Relaxed crystal structures

SrGa2Se4 (I422), relaxed in r2SCAN+rVV10:
{"group": "I422", "cell": {"a": 7.713, "c": 6.218}, "sites": [["Sr", "2a", 0, 0, 0], ["Ga", "4c", 0, 0.5, 0], ["Se", "8j", 0.1697, 0.6697, 0.25]]}

Ga2TeSe4 (I4/m), relaxed in r2SCAN+rVV10:
{"group": "I4/m", "cell": {"a": 7.509, "c": 6.401}, "sites": [["Te", "2a", 0, 0, 0], ["Ga", "4d", 0, 0.5, 0.25], ["Se", "8h", 0.1769, 0.3329, 0]]}

Al2TeSe4 (I4/m), relaxed in r2SCAN+rVV10:
{"group": "I4/m", "cell": {"a": 7.552, "c": 6.351}, "sites": [["Te", "2a", 0, 0, 0], ["Al", "4d", 0, 0.5, 0.25], ["Se", "8h", 0.1729, 0.3331, 0]]}

B2TeSe4 (I4/m), relaxed in r2SCAN+rVV10:
{"group": "I4/m", "cell": {"a": 7.352, "c": 5.563}, "sites": [["Te", "2a", 0, 0, 0], ["B", "4d", 0, 0.5, 0.25], ["Se", "8h", 0.1492, 0.3542, 0]]}
